Relaxed structures: Fm-3m SrO(100) on F-43m ScNiSb(110)

6 cells of SrO(100) on 3 of ScNiSb(110), with [011] along [1-1-2]; the film is strained by +2.0% and −3.8% in the plane and +0.6% along its normal. The learned potential PET-MAD placed the film on the substrate, for up to three pairs of terminations. DFT then relaxed up to 6 Å on each side of the interface, with the rest of the substrate held and the rest of the film rigid, and the same atoms of each slab alone.

The strained slab of Fm-3m SrO(100) alone (42 O and 42 Sr atoms), relaxed in r2SCAN+rVV10:
84
Lattice="4.2891 6.0657 0 -8.5783 6.0657 0 0 0 28.8" pbc="T T F"
Sr -1.431 1.036 6.677
O 1.072 1.54 6.738
Sr -4.29 3.058 6.677
O -1.788 3.562 6.738
Sr 0.714 4.069 6.677
O 3.216 4.573 6.738
Sr -7.149 5.08 6.677
O -4.647 5.584 6.738
Sr -2.146 6.091 6.677
O 0.357 6.595 6.738
Sr -5.005 8.112 6.677
O -2.503 8.617 6.738
O -1.431 1.036 9.207
Sr 1.072 1.542 9.233
O -4.29 3.058 9.207
Sr -1.788 3.564 9.233
O 0.714 4.069 9.207
Sr 3.216 4.575 9.233
O -7.149 5.08 9.207
Sr -4.647 5.585 9.233
O -2.145 6.091 9.207
Sr 0.357 6.596 9.233
O -5.005 8.113 9.207
Sr -2.503 8.618 9.233
Sr -1.43 1.037 11.811
O 1.072 1.542 11.811
Sr -4.29 3.059 11.811
O -1.788 3.564 11.811
Sr 0.714 4.07 11.811
O 3.216 4.575 11.811
Sr -7.149 5.081 11.811
O -4.647 5.586 11.811
Sr -2.145 6.091 11.811
O 0.357 6.597 11.811
Sr -5.004 8.113 11.811
O -2.502 8.619 11.811
O -1.43 1.037 14.4
Sr 1.072 1.542 14.4
O -4.29 3.059 14.4
Sr -1.788 3.564 14.4
O 0.714 4.07 14.4
Sr 3.216 4.575 14.4
O -7.149 5.081 14.4
Sr -4.647 5.586 14.4
O -2.145 6.091 14.4
Sr 0.357 6.597 14.4
O -5.004 8.113 14.4
Sr -2.502 8.619 14.4
Sr -1.43 1.037 16.989
O 1.072 1.542 16.989
Sr -4.29 3.059 16.989
O -1.788 3.564 16.989
Sr 0.714 4.07 16.989
O 3.216 4.575 16.989
Sr -7.149 5.081 16.989
O -4.647 5.586 16.989
Sr -2.145 6.091 16.989
O 0.357 6.597 16.989
Sr -5.004 8.113 16.989
O -2.502 8.619 16.989
O -1.432 1.036 19.576
Sr 1.073 1.543 19.578
O -4.291 3.058 19.576
Sr -1.787 3.565 19.578
O 0.713 4.069 19.576
Sr 3.217 4.576 19.578
O -7.151 5.08 19.576
Sr -4.646 5.587 19.578
O -2.147 6.091 19.576
Sr 0.358 6.598 19.578
O -5.006 8.112 19.576
Sr -2.502 8.62 19.578
Sr -1.431 1.036 22.14
O 1.072 1.536 22.064
Sr -4.29 3.058 22.14
O -1.788 3.558 22.064
Sr 0.714 4.069 22.14
O 3.216 4.569 22.064
Sr -7.149 5.08 22.14
O -4.647 5.58 22.064
Sr -2.146 6.091 22.14
O 0.357 6.591 22.064
Sr -5.005 8.113 22.14
O -2.503 8.613 22.064
